Relaxed point defects in MgSeO3 (C2/c)

Each is one defect in a periodic cell, named by the atoms that it adds and removes. Nearby atoms may have rearranged, and its site needn't be the most stable one. Unless it was free, the lattice is the bulk crystal's, which may come from another functional.

Se in place of one O atom (Mg16O47Se17, charge +2), loosely relaxed in r2SCAN:
80
Lattice="7.8243 5.0019 -0.0032 -7.8243 5.0019 0.0032 -5.2762 0 13.9935" pbc="T T T"
O -2.568 7.651 0.286
O -3.185 5.191 0.353
Mg 0.923 1.138 0.474
O -2.946 1.912 0.651
O 0.29 7.656 0.679
Mg -4.111 3.538 1.094
O 6.89 5.149 1.075
Mg 3.585 3.66 1.273
Se -2.53 6.336 1.431
O -5.923 4.699 1.676
Se -2.066 1.139 1.872
O 2.441 7.289 2.144
Se 1 8.212 2.083
O 0.864 2.086 2.329
O -3.921 6.863 2.304
O 4.58 5.015 2.429
O 2.087 4.357 2.478
Se 0.497 3.749 2.569
O -2.919 3.928 2.735
Mg -5.541 5.966 3.327
Mg 2.921 5.906 3.493
O 0.199 3.834 4.241
Se -3.26 3.787 4.361
O -4.851 4.403 4.468
O -3.606 2.106 4.61
O 1.282 6.888 4.702
O -7.24 5.215 4.783
O -5.177 7.237 4.885
Se -3.712 8.135 4.892
Se -0.776 1.133 5.003
O 3.219 4.662 5.239
Se -0.115 6.398 5.551
Mg -6.215 3.68 5.742
Mg 1.464 3.658 5.821
O -9.637 5.196 5.925
O -2.981 7.668 6.323
Mg -3.747 1.088 6.377
O -0.191 2.258 6.536
O 0.552 5.265 6.651
O -0.082 7.734 6.678
Se -1.727 3.03 7.215
O -5.113 2.383 7.315
O -5.8 4.831 7.377
Mg -1.748 8.792 7.463
O -5.575 8.118 7.632
O 4.28 4.9 7.997
Mg 0.952 6.326 8.342
Mg -6.525 6.47 8.252
Se -5.161 3.69 8.486
O -8.509 5.294 8.665
Se -4.645 8.889 8.859
Se -1.417 1.722 9.285
O -6.544 3.139 9.309
O -1.672 7.84 9.274
O 0.054 2.548 9.437
O 2.017 4.984 9.443
O -0.492 5.519 9.49
Se -2.077 6.176 9.555
O -5.404 6.011 9.848
Mg -8.204 3.983 10.473
Mg 0.362 4.088 10.711
O -2.394 6.077 11.194
O -9.873 4.946 11.503
O -7.4 5.569 11.491
Se -5.79 6.154 11.499
O -1.405 3.09 11.632
O -6.13 7.826 11.723
O -7.718 2.659 11.849
Se -6.261 1.766 11.971
Se -3.256 8.835 12.072
O 0.657 5.271 12.357
Se -2.782 3.615 12.544
Mg -8.882 6.29 12.704
Mg -1.205 6.425 12.848
O -12.172 4.826 12.921
O -2.366 8.059 13.288
O -5.593 2.327 13.394
O -2.103 4.759 13.603
Mg -6.2 8.807 13.555
O -2.728 2.299 13.681

Se in place of one O atom (Mg16O47Se17, charge +4), loosely relaxed in r2SCAN:
80
Lattice="7.8243 5.0019 -0.0032 -7.8243 5.0019 0.0032 -5.2762 0 13.9935" pbc="T T T"
O -2.576 7.452 0.192
Mg 1.121 1.268 0.267
O -3.415 5.049 0.323
O -2.98 1.786 0.734
Se 1.215 6.207 0.839
O 0.01 7.371 0.832
Mg 3.542 3.354 1.101
Mg -4.368 3.455 1.173
O 6.913 4.991 1.336
Se -2.54 6.112 1.325
O -6.089 4.84 1.736
O 1.625 2.828 1.816
O 2.268 6.809 2.042
Se 5.415 6.036 2.086
O -3.77 6.762 2.321
Se 0.421 3.963 2.371
O 4.301 4.807 2.374
Se -7.51 4.393 2.607
O -3.227 3.779 2.794
Mg -5.434 6.204 3.343
O -7.48 5.76 3.61
O 1.114 4.502 3.834
Mg 2.592 5.959 3.875
Se -3.497 3.852 4.448
O -5.101 4.479 4.505
O -3.833 2.191 4.808
O 1.112 7.096 4.764
O -4.915 7.38 4.804
Se -3.46 8.279 4.92
O 3.424 4.744 5.374
Se -0.937 1.604 5.667
Se -0.15 6.371 5.682
Mg 1.71 3.609 5.892
O -9.087 4.987 5.872
Mg -6.208 3.611 5.979
O 0.591 1.893 6.285
O -2.815 7.697 6.335
Mg -3.794 1.188 6.635
O 0.677 5.192 6.6
O -0.067 7.583 6.925
O -1.986 2.132 7.185
O -5.16 2.352 7.469
O -5.698 4.787 7.485
Mg -1.666 8.784 7.554
O -5.368 8.116 7.706
O 4.385 4.911 8.114
Mg -6.425 6.492 8.178
Mg 0.983 6.308 8.376
Se -5.134 3.666 8.648
O -8.479 5.263 8.695
Se -1.454 1.754 8.928
O -0.059 2.677 9.035
Se -4.549 8.906 8.973
O -6.537 3.135 9.44
O -1.724 7.815 9.367
O 2.045 4.974 9.485
O -0.477 5.531 9.492
Se -2.075 6.138 9.561
O -5.392 6.014 9.84
Mg -8.207 3.939 10.479
Mg 0.377 4.044 10.588
O -2.381 5.97 11.214
O -7.407 5.533 11.448
O -1.283 3.081 11.486
Se -5.807 6.126 11.466
O -9.894 4.766 11.608
O -6.155 7.798 11.673
O -7.741 2.633 11.936
Se -6.29 1.735 12.033
Se -3.299 8.704 12.113
Se -2.675 3.592 12.323
O 0.655 5.221 12.405
Mg -8.869 6.206 12.608
Mg -1.179 6.325 12.824
O -12.194 4.67 13.041
O -2.663 2.192 13.37
O -2.517 7.825 13.396
O -5.658 2.248 13.504
Mg -6.235 8.708 13.505
O -2.065 4.629 13.559

Se in place of one O atom (Mg16O47Se17, charge +6), loosely relaxed in r2SCAN:
80
Lattice="7.8243 5.0019 -0.0032 -7.8243 5.0019 0.0032 -5.2762 0 13.9935" pbc="T T T"
Mg 1.215 1.201 0.166
O -2.517 7.471 0.226
O -3.282 5.058 0.361
Se 1.482 6.643 0.716
O -2.924 1.804 0.789
O 0.143 7.617 0.789
Mg 3.586 3.357 1.076
Mg -4.124 3.487 1.256
O 6.841 4.981 1.39
Se -2.464 6.16 1.38
O 1.594 2.784 1.675
O -6.099 4.912 1.711
O 2.355 7.088 2.103
Se 5.379 5.997 2.152
O -3.764 6.775 2.316
O 4.173 4.841 2.373
Se 0.265 3.317 2.533
Se -7.507 4.492 2.608
O -3.059 3.875 2.904
O 0.8 4.641 3.327
Mg -5.293 6.051 3.421
O -7.46 5.941 3.54
Mg 2.572 5.997 3.831
Se -3.439 3.812 4.549
O -5.065 4.403 4.54
O -5.067 7.464 4.714
O -3.775 2.141 4.785
O 1.087 7.005 4.751
Se -3.573 8.339 4.857
O 3.254 4.756 5.362
Se -0.219 6.33 5.653
Se -0.963 1.68 5.782
O -9.282 5.089 5.865
Mg -6.196 3.503 6.003
Mg 1.731 3.523 6.137
O -2.914 7.732 6.248
O -7.236 6.817 6.398
Mg -3.771 1.12 6.624
O 0.555 5.105 6.562
O -0.122 7.545 6.886
O -2.003 2.181 7.267
O -5.19 2.256 7.434
O -5.682 4.695 7.509
Mg -1.715 8.76 7.522
O -5.314 7.996 7.851
O 4.368 4.872 8.134
Mg -6.415 6.369 8.271
Mg 0.927 6.255 8.356
Se -5.119 3.547 8.642
O -8.483 5.225 8.692
Se -1.423 1.725 8.981
O -0.022 2.63 9.082
Se -4.537 8.907 9.057
O -6.533 3.041 9.438
O -1.739 7.806 9.361
O 2.015 4.957 9.486
O -0.51 5.515 9.531
Se -2.1 6.135 9.605
O -5.332 5.916 9.902
Mg -8.149 3.874 10.441
Mg 0.401 4.023 10.568
O -2.373 6.059 11.282
O -7.417 5.505 11.423
O -1.234 3.091 11.505
Se -5.802 6.064 11.501
O -9.846 4.599 11.748
O -6.115 7.76 11.677
O -7.716 2.656 12.007
Se -3.355 8.659 12.047
Se -6.265 1.759 12.062
Se -2.638 3.595 12.314
O 0.693 5.232 12.406
Mg -8.796 6.203 12.634
Mg -1.092 6.261 12.837
O -4.371 9.648 12.943
O -2.592 2.185 13.365
O -5.605 2.213 13.549
Mg -6.274 8.712 13.473
O -2.049 4.632 13.565
O -2.648 7.641 13.618

Se in place of one O atom (Mg16O47Se17, charge -2), loosely relaxed in r2SCAN:
80
Lattice="7.8243 5.0019 -0.0032 -7.8243 5.0019 0.0032 -5.2762 0 13.9935" pbc="T T T"
O -3.253 5.203 0.3
O -2.565 7.658 0.326
Mg 0.932 1.162 0.437
O -2.937 1.923 0.639
O 0.252 7.662 0.691
O 6.897 5.184 1.046
Mg -4.136 3.527 1.098
Mg 3.597 3.656 1.278
Se -2.575 6.295 1.421
O -5.942 4.699 1.673
Se -2.053 1.168 1.876
Se 0.978 8.221 2.095
O 2.409 7.281 2.153
O 0.927 2.136 2.29
O -3.946 6.846 2.297
O 4.604 5.033 2.407
O 2.14 4.422 2.464
Se 0.555 3.798 2.573
O -2.961 3.949 2.653
Mg -5.572 5.933 3.42
Mg 2.918 5.964 3.603
O 0.29 3.907 4.228
Se -3.157 3.826 4.369
O -4.778 4.396 4.477
O -3.525 2.135 4.57
O -7.238 5.058 4.576
O 1.258 6.889 4.685
O -5.059 7.326 4.815
Se -3.615 8.264 4.903
Se -0.572 1.212 5.126
O 3.291 4.744 5.289
Se -0.095 6.335 5.615
Mg -6.192 3.686 5.758
Mg 1.496 3.549 5.909
O -9.538 5.262 5.966
O -2.89 7.757 6.313
O 0.335 1.941 6.355
Mg -3.538 1.283 6.5
O 0.663 5.232 6.666
O -0.079 7.679 6.709
Se -2.639 3.986 7.237
O -5.189 2.258 7.364
O -5.835 4.752 7.406
Mg -1.651 8.899 7.539
O -5.49 8.012 7.661
O 4.266 4.866 8.005
Mg -6.749 6.361 8.209
Mg 1.01 6.348 8.364
Se -5.027 3.647 8.468
Se -1.658 1.792 8.814
O -8.418 5.162 8.766
Se -4.626 8.837 8.868
O -0.137 2.675 9.107
O -1.758 7.837 9.344
O -6.533 3.07 9.352
O 1.98 4.903 9.443
O -0.497 5.594 9.509
Se -2.115 6.159 9.563
O -5.462 6.128 9.83
Mg -8.122 4.012 10.345
Mg 0.273 3.993 10.522
O -2.378 5.997 11.245
Se -5.778 6.197 11.472
O -9.876 4.894 11.585
O -7.34 5.518 11.572
O -1.291 3.134 11.731
O -6.214 7.85 11.727
Se -6.302 1.759 11.89
O -7.741 2.684 11.851
Se -3.247 8.798 12.089
O 0.626 5.273 12.318
Se -2.717 3.64 12.512
Mg -8.872 6.294 12.612
Mg -1.191 6.41 12.83
O -12.179 4.787 12.945
O -5.572 2.316 13.305
O -2.406 7.987 13.331
Mg -6.226 8.83 13.517
O -2.117 4.776 13.645
O -2.724 2.311 13.661

Se in place of one O atom (Mg16O47Se17, charge -4), loosely relaxed in r2SCAN:
80
Lattice="7.8243 5.0019 -0.0032 -7.8243 5.0019 0.0032 -5.2762 0 13.9935" pbc="T T T"
O -3.159 5.199 0.306
O -2.573 7.682 0.274
O 0.143 7.169 0.352
Mg 0.957 1.095 0.564
O -2.968 1.941 0.644
O 6.868 5.158 1.014
Mg -4.468 3.656 1.188
Mg 3.65 3.642 1.295
Se -2.481 6.319 1.385
O -5.711 5.026 1.617
Se -2.045 1.178 1.837
O 2.351 7.146 2.085
Se 0.57 7.162 2.061
O 0.77 2.198 2.386
O 4.622 5.041 2.428
O -3.745 6.923 2.374
O 2.198 4.316 2.493
O -3.011 3.852 2.637
Se 0.536 3.905 2.578
Mg -5.614 5.913 3.286
Mg 2.965 5.919 3.511
Se -3.231 3.81 4.304
O 0.303 4.033 4.261
O -4.814 4.429 4.497
O -3.598 2.134 4.586
O -7.348 5.06 4.628
O 1.344 6.912 4.746
O -5.042 7.28 4.803
Se -3.601 8.219 4.882
Se -0.624 1.258 5.148
O 3.294 4.701 5.256
Se -0.005 6.308 5.624
Mg -6.255 3.739 5.705
Mg 1.514 3.523 5.871
O -1.782 0.352 6.026
O -2.871 7.745 6.309
Mg -3.621 1.177 6.442
O 0.311 1.976 6.37
O 0.788 5.228 6.687
O -0.035 7.632 6.756
Se -2.244 3.961 7.009
O -5.086 2.3 7.347
O -5.754 4.79 7.348
Mg -1.639 8.946 7.575
O -5.55 8.002 7.669
O 4.231 4.837 7.989
Mg -6.979 6.313 8.257
Se -5.044 3.688 8.43
Mg 1.06 6.35 8.359
O -8.258 4.948 8.635
Se -4.646 8.806 8.854
Se -1.93 2.723 8.96
O -0.171 2.774 9.235
O -6.326 3.053 9.405
O -1.831 7.785 9.368
O 2.015 4.923 9.465
O -0.428 5.634 9.535
Se -2.084 6.102 9.595
O -5.522 6.091 9.803
Mg -8.134 4.055 10.29
Mg 0.344 4.068 10.632
O -2.353 5.993 11.272
Se -5.801 6.184 11.463
O -9.95 5.023 11.556
O -7.374 5.537 11.576
O -6.178 7.851 11.697
O -7.698 2.692 11.801
O -1.258 3.143 11.784
Se -6.26 1.755 11.948
Se -3.263 8.859 12.067
O 0.642 5.283 12.34
Se -2.69 3.672 12.555
Mg -8.877 6.307 12.687
O -12.23 4.781 12.94
Mg -1.184 6.476 12.863
O -2.37 8.07 13.277
O -5.574 2.314 13.373
Mg -6.143 8.73 13.58
O -2.727 2.356 13.694
O -2.086 4.814 13.674

Se in place of one O atom (Mg16O47Se17, charge +1, atomic moments summing to 0.7 μB), loosely relaxed in r2SCAN:
80
Lattice="7.8243 5.0019 -0.0032 -7.8243 5.0019 0.0032 -5.2762 0 13.9935" pbc="T T T"
O -2.57 7.651 0.291
O -3.194 5.192 0.353
Mg 0.919 1.148 0.479
O -2.94 1.919 0.659
O 0.286 7.658 0.673
Mg -4.112 3.537 1.114
O 6.888 5.161 1.067
Mg 3.584 3.66 1.275
Se -2.543 6.334 1.439
O -5.927 4.697 1.681
Se -2.062 1.144 1.889
O 2.433 7.286 2.149
Se 0.994 8.211 2.083
O 0.878 2.105 2.317
O -3.934 6.858 2.302
O 2.094 4.38 2.449
O 4.581 5.015 2.419
Se 0.504 3.768 2.554
O -2.909 3.927 2.737
Mg -5.585 5.94 3.372
Mg 2.907 5.902 3.515
O 0.227 3.896 4.216
Se -3.237 3.762 4.37
O -4.818 4.393 4.487
O -3.616 2.091 4.597
O -7.245 5.125 4.667
O 1.264 6.869 4.689
O -5.14 7.243 4.862
Se -3.689 8.155 4.902
Se -0.648 1.192 5.131
O 3.225 4.661 5.252
Se -0.126 6.364 5.548
Mg -6.248 3.676 5.709
Mg 1.442 3.585 5.84
O -9.584 5.216 5.974
O -2.973 7.677 6.338
Mg -3.696 1.085 6.386
O 0.146 2.036 6.456
O 0.531 5.223 6.64
O -0.096 7.694 6.681
O -5.19 2.315 7.316
Se -2.096 3.141 7.384
O -5.788 4.788 7.362
Mg -1.728 8.822 7.458
O -5.531 8.121 7.649
O 4.29 4.91 8.026
Mg -6.565 6.46 8.165
Mg 0.942 6.307 8.313
Se -5.185 3.635 8.469
O -8.51 5.302 8.681
Se -4.635 8.896 8.878
Se -1.425 1.763 9.245
O -6.582 3.125 9.304
O -1.69 7.857 9.285
O 0.05 2.591 9.383
O 2.008 4.989 9.451
O -0.5 5.542 9.492
Se -2.086 6.191 9.554
O -5.436 6.036 9.814
Mg -8.209 4.01 10.448
Mg 0.368 4.097 10.679
O -2.391 6.082 11.201
O -9.874 4.943 11.537
O -7.397 5.574 11.5
Se -5.793 6.174 11.463
O -1.377 3.11 11.656
O -6.142 7.842 11.719
O -7.725 2.682 11.85
Se -6.27 1.783 11.956
Se -3.252 8.832 12.091
O 0.654 5.287 12.345
Se -2.765 3.627 12.541
Mg -8.872 6.301 12.701
O -12.173 4.827 12.935
Mg -1.199 6.435 12.854
O -2.371 8.051 13.312
O -5.59 2.335 13.379
Mg -6.204 8.817 13.55
O -2.1 4.772 13.611
O -2.728 2.311 13.681

Se in place of one O atom (Mg16O47Se17, charge +5, atomic moments summing to 0.7 μB), loosely relaxed in r2SCAN:
80
Lattice="7.8243 5.0019 -0.0032 -7.8243 5.0019 0.0032 -5.2762 0 13.9935" pbc="T T T"
O -2.559 7.468 0.21
Mg 1.129 1.267 0.277
O -3.344 5.053 0.34
Se 1.444 6.566 0.622
O 0.112 7.551 0.682
O -2.948 1.801 0.768
Mg 3.535 3.342 1.126
Mg -4.218 3.496 1.259
O 6.878 4.997 1.346
Se -2.491 6.137 1.352
O -6.083 4.833 1.699
O 1.598 2.702 1.846
O 2.293 6.967 2.035
Se 5.422 6.014 2.121
O -3.747 6.756 2.328
Se 0.329 3.708 2.441
O 4.242 4.832 2.377
Se -7.489 4.352 2.582
O -3.084 3.839 2.855
Mg -5.398 6.137 3.365
O -7.445 5.662 3.646
O 1.051 4.473 3.758
Mg 2.588 5.946 3.831
Se -3.445 3.827 4.501
O -5.056 4.434 4.491
O 1.116 7.058 4.742
O -3.795 2.154 4.764
O -4.95 7.375 4.792
Se -3.492 8.275 4.914
O 3.369 4.733 5.359
Se -0.954 1.617 5.68
Se -0.171 6.361 5.656
Mg 1.702 3.586 5.937
O -9.155 5.01 5.874
Mg -6.216 3.598 5.951
O -7.246 6.874 6.307
O -2.85 7.701 6.331
Mg -3.8 1.166 6.607
O 0.629 5.17 6.582
O -0.083 7.582 6.892
O -2.002 2.15 7.189
O -5.175 2.333 7.433
O -5.707 4.77 7.472
Mg -1.682 8.784 7.536
O -5.369 8.096 7.735
O 4.367 4.915 8.115
Mg -6.434 6.467 8.187
Mg 0.951 6.303 8.347
Se -5.134 3.638 8.616
O -8.492 5.269 8.69
Se -1.463 1.766 8.922
O -0.065 2.683 9.031
Se -4.564 8.925 8.979
O -6.539 3.114 9.42
O -1.743 7.845 9.374
O 2.019 4.987 9.476
O -0.504 5.559 9.514
Se -2.096 6.171 9.597
O -5.396 5.997 9.851
Mg -8.168 3.925 10.441
Mg 0.372 4.054 10.554
O -2.381 6.057 11.269
O -7.447 5.554 11.425
O -1.274 3.099 11.51
Se -5.835 6.121 11.463
O -9.876 4.645 11.739
O -6.145 7.81 11.661
Se -6.287 1.779 12.021
O -7.745 2.672 11.967
Se -3.391 8.716 12.056
Se -2.669 3.603 12.34
O 0.664 5.247 12.373
Mg -8.844 6.225 12.644
Mg -1.105 6.281 12.837
O -12.212 4.698 12.977
O -2.652 2.195 13.386
O -5.64 2.243 13.498
Mg -6.313 8.746 13.478
O -2.056 4.634 13.585
O -2.673 7.653 13.582

Se in place of one O atom (Mg16O47Se17, charge +3, atomic moments summing to 0.8 μB), loosely relaxed in r2SCAN:
80
Lattice="7.8243 5.0019 -0.0032 -7.8243 5.0019 0.0032 -5.2762 0 13.9935" pbc="T T T"
O -2.593 7.472 0.168
Mg 1.106 1.284 0.319
O -3.422 5.069 0.326
O -2.974 1.784 0.741
O 0.017 7.633 0.87
Se 1.072 6.291 0.956
Mg 3.483 3.336 1.136
Mg -4.394 3.457 1.179
Se -2.513 6.131 1.301
O 6.902 5.031 1.362
O -6.11 4.802 1.759
O 1.638 2.641 1.925
Se 5.403 6.024 2.095
O 2.286 6.897 2.054
O -3.714 6.758 2.343
O 4.268 4.803 2.388
Se 0.327 3.669 2.585
Se -7.528 4.308 2.608
O -3.189 3.771 2.77
Mg -5.437 6.178 3.332
O -7.451 5.607 3.699
Mg 2.586 5.895 3.806
O 1.152 4.407 3.94
Se -3.458 3.803 4.422
O -5.045 4.454 4.503
O -3.812 2.142 4.766
O 1.141 7.065 4.754
O -4.877 7.311 4.831
Se -3.44 8.229 4.943
O 3.453 4.702 5.363
Se -0.913 1.541 5.604
Se -0.116 6.35 5.682
Mg 1.702 3.599 5.824
Mg -6.203 3.619 5.933
O -9.108 4.948 5.872
O -7.233 6.874 6.253
O -2.801 7.664 6.375
Mg -3.786 1.171 6.594
O 0.701 5.188 6.627
O -0.046 7.586 6.909
O -1.992 2.135 7.138
O -5.139 2.361 7.453
O -5.716 4.794 7.46
Mg -1.653 8.784 7.551
O -5.391 8.123 7.679
O 4.377 4.911 8.098
Mg -6.455 6.502 8.15
Mg 0.994 6.317 8.369
Se -5.132 3.681 8.62
O -8.472 5.279 8.681
Se -1.464 1.77 8.864
Se -4.56 8.899 8.946
O -0.08 2.705 9.014
O -6.529 3.147 9.423
O -1.709 7.837 9.371
O 2.045 4.976 9.474
O -0.476 5.55 9.487
Se -2.073 6.161 9.562
O -5.418 6.036 9.818
Mg -8.205 3.976 10.484
Mg 0.357 4.057 10.588
O -2.38 5.991 11.211
O -1.308 3.099 11.489
O -9.897 4.853 11.543
O -7.395 5.554 11.465
Se -5.799 6.159 11.456
O -6.158 7.829 11.66
O -7.742 2.647 11.921
Se -6.291 1.749 12.028
Se -3.277 8.769 12.097
Se -2.694 3.615 12.347
O 0.643 5.24 12.387
Mg -8.876 6.239 12.614
Mg -1.204 6.36 12.847
O -12.181 4.739 13.014
O -2.44 7.937 13.34
O -2.683 2.217 13.392
O -5.67 2.251 13.504
Mg -6.238 8.759 13.498
O -2.075 4.645 13.577

Se in place of one O atom (Mg16O47Se17, charge -1, atomic moments summing to 0.7 μB), loosely relaxed in r2SCAN:
80
Lattice="7.8243 5.0019 -0.0032 -7.8243 5.0019 0.0032 -5.2762 0 13.9935" pbc="T T T"
O -3.228 5.21 0.318
O -2.568 7.67 0.31
Mg 0.925 1.167 0.448
O -2.939 1.933 0.643
O 0.263 7.668 0.676
O 6.891 5.187 1.047
Mg -4.128 3.542 1.097
Mg 3.587 3.666 1.27
Se -2.562 6.326 1.423
O -5.937 4.707 1.672
Se -2.059 1.166 1.878
O 2.417 7.289 2.14
Se 0.983 8.224 2.082
O 0.906 2.132 2.295
O -3.942 6.86 2.294
O 2.116 4.413 2.447
O 4.592 5.033 2.404
Se 0.53 3.792 2.566
O -2.938 3.957 2.68
Mg -5.594 5.942 3.402
Mg 2.903 5.942 3.558
O 0.278 3.907 4.225
Se -3.213 3.803 4.347
O -4.816 4.397 4.478
O -3.583 2.126 4.559
O -7.282 5.075 4.59
O 1.255 6.884 4.672
O -5.066 7.301 4.822
Se -3.626 8.237 4.897
Se -0.588 1.238 5.168
O 3.269 4.719 5.272
Se -0.103 6.339 5.577
Mg -6.245 3.697 5.733
Mg 1.488 3.551 5.893
O -9.559 5.294 6.011
O -2.906 7.74 6.318
Mg -3.624 1.219 6.442
O 0.361 1.931 6.394
O 0.621 5.226 6.643
O -0.096 7.681 6.683
O -5.246 2.237 7.335
Se -2.418 3.608 7.345
O -5.733 4.746 7.386
Mg -1.663 8.894 7.508
O -5.478 8.049 7.667
O 4.282 4.9 8.014
Mg -6.645 6.371 8.203
Mg 0.967 6.314 8.332
Se -5.107 3.572 8.475
O -8.376 5.19 8.707
Se -4.617 8.873 8.877
Se -1.556 1.816 8.954
O -0.039 2.632 9.226
O -6.569 3.074 9.323
O -1.739 7.851 9.317
O 1.993 4.942 9.448
O -0.496 5.576 9.503
Se -2.098 6.179 9.557
O -5.422 6.086 9.842
Mg -8.156 4.038 10.361
Mg 0.317 4.035 10.59
O -2.393 6.03 11.218
Se -5.776 6.193 11.481
O -9.882 4.931 11.558
O -7.351 5.54 11.551
O -1.321 3.135 11.707
O -6.185 7.853 11.729
O -7.742 2.699 11.84
Se -6.298 1.782 11.911
Se -3.248 8.825 12.083
O 0.632 5.288 12.316
Se -2.735 3.644 12.518
Mg -8.868 6.305 12.638
Mg -1.198 6.43 12.83
O -12.179 4.812 12.937
O -5.584 2.335 13.328
O -2.391 8.023 13.316
Mg -6.216 8.837 13.524
O -2.117 4.789 13.628
O -2.728 2.323 13.668

Se in place of one Mg atom (Mg15O48Se17, charge +2), loosely relaxed in r2SCAN:
80
Lattice="7.8243 5.0019 -0.0032 -7.8243 5.0019 0.0032 -5.2762 0 13.9935" pbc="T T T"
O -2.569 7.694 0.325
Mg 0.924 1.144 0.404
O -3.212 5.229 0.352
O -2.942 1.932 0.637
O 0.287 7.655 0.646
Mg -4.102 3.55 1.091
O 6.9 5.17 1.052
Mg 3.62 3.696 1.284
Se -2.529 6.355 1.43
O -5.924 4.695 1.642
Se -2.036 1.181 1.849
Se 0.995 8.206 2.051
O 2.449 7.297 2.151
O 0.922 2.107 2.28
O -3.906 6.879 2.349
Se 0.574 3.757 2.533
O 4.612 5.069 2.452
O 2.157 4.357 2.59
O -2.885 3.947 2.749
Mg -5.519 5.897 3.26
Mg 2.989 5.998 3.548
O 0.164 3.767 4.212
Se -3.143 3.866 4.404
O -4.743 4.487 4.507
O -7.207 5.073 4.532
O -3.515 2.199 4.688
O 1.329 6.817 4.733
Se -3.552 8.274 4.849
Se -0.623 1.121 4.925
O -5.18 7.346 4.875
O 3.483 4.761 5.24
Se -0.138 6.432 5.536
Mg -6.147 3.66 5.705
Se 1.464 3.398 5.851
O -9.454 5.25 5.922
O -2.86 7.7 6.233
O 0.399 2.056 6.272
Mg -3.544 1.288 6.533
O -0.065 7.794 6.624
O 0.297 5.289 6.722
O -5.18 2.355 7.296
O -5.803 4.822 7.344
O -5.525 7.932 7.53
Mg -1.646 8.854 7.484
O -2.26 2.363 7.619
O 4.291 4.806 7.954
Mg -6.725 6.367 8.26
Mg 0.927 6.381 8.319
Se -5.152 3.681 8.449
O -8.533 5.321 8.645
Se -4.626 8.861 8.829
Se -1.603 1.821 9.063
O -0.143 2.718 9.152
O -6.545 3.168 9.297
O 2.005 4.934 9.301
O -1.714 7.856 9.265
O -0.468 5.592 9.53
Se -2.077 6.177 9.542
O -5.472 6.099 9.798
Mg -8.242 4.054 10.424
Mg 0.235 4.035 10.662
O -2.418 6.077 11.184
O -9.903 4.938 11.517
O -7.427 5.606 11.473
Se -5.828 6.205 11.452
O -1.401 3.12 11.675
O -6.193 7.872 11.681
O -7.752 2.699 11.818
Se -6.312 1.774 11.911
Se -3.261 8.815 12.069
O 0.61 5.284 12.318
Se -2.783 3.642 12.559
Mg -8.915 6.302 12.67
Mg -1.215 6.436 12.829
O -12.194 4.81 12.9
O -5.601 2.322 13.327
O -2.378 8.052 13.302
Mg -6.212 8.837 13.511
O -2.127 4.792 13.638
O -2.737 2.323 13.704

Se in place of one Mg atom (Mg15O48Se17, charge +1, atomic moments summing to 0.7 μB), loosely relaxed in r2SCAN:
80
Lattice="7.8243 5.0019 -0.0032 -7.8243 5.0019 0.0032 -5.2762 0 13.9935" pbc="T T T"
O -3.229 5.236 0.345
O -2.586 7.697 0.314
Mg 0.908 1.154 0.43
O -2.976 1.956 0.569
O 0.281 7.666 0.646
O 6.872 5.189 1.024
Mg -4.123 3.563 1.09
Mg 3.585 3.703 1.275
Se -2.562 6.364 1.433
O -5.936 4.698 1.658
Se -2.079 1.215 1.793
Se 0.989 8.206 2.059
O 2.441 7.298 2.152
O 0.901 2.101 2.3
O -3.938 6.891 2.334
O 4.566 5.101 2.382
Se 0.538 3.754 2.562
O 2.122 4.372 2.56
O -2.887 3.958 2.727
Mg -5.55 5.906 3.339
Mg 2.972 5.981 3.566
O 0.149 3.793 4.232
Se -3.107 3.853 4.393
O -4.699 4.475 4.529
O -7.148 5.012 4.521
Se -0.851 0.775 4.558
O -3.478 2.185 4.657
O 1.352 6.824 4.753
O -5.14 7.352 4.877
Se -3.549 8.278 4.909
O 3.501 4.783 5.236
Se -0.129 6.458 5.548
Mg -6.145 3.691 5.717
Se 1.417 3.361 5.914
O -9.53 5.122 5.872
O -2.899 7.681 6.312
O 0.483 2.116 6.383
Mg -3.495 1.252 6.507
O -0.044 7.825 6.628
O 0.252 5.317 6.74
O -5.149 2.338 7.309
O -5.743 4.817 7.37
Mg -1.642 8.863 7.469
O -2.218 2.346 7.599
O -5.403 7.976 7.665
O 4.326 4.859 8.011
Mg -6.674 6.407 8.228
Mg 0.957 6.362 8.32
Se -5.123 3.657 8.46
O -8.497 5.315 8.646
Se -4.572 8.898 8.906
Se -1.58 1.807 9.049
O -0.126 2.711 9.173
O -6.524 3.153 9.305
O -1.696 7.861 9.264
O 2.015 4.961 9.36
O -0.464 5.6 9.536
Se -2.068 6.19 9.528
O -5.471 6.08 9.825
Mg -8.222 4.063 10.4
Mg 0.278 4.045 10.633
O -2.435 6.086 11.165
O -9.904 4.952 11.516
O -7.422 5.596 11.498
Se -5.823 6.198 11.471
O -1.396 3.125 11.67
O -6.196 7.866 11.695
O -7.755 2.701 11.802
Se -6.314 1.781 11.908
Se -3.271 8.841 12.067
O 0.607 5.291 12.308
Se -2.787 3.638 12.536
Mg -8.913 6.312 12.668
Mg -1.24 6.445 12.795
O -12.202 4.831 12.906
O -5.612 2.335 13.327
O -2.397 8.062 13.293
Mg -6.224 8.839 13.514
O -2.149 4.797 13.614
O -2.751 2.326 13.686
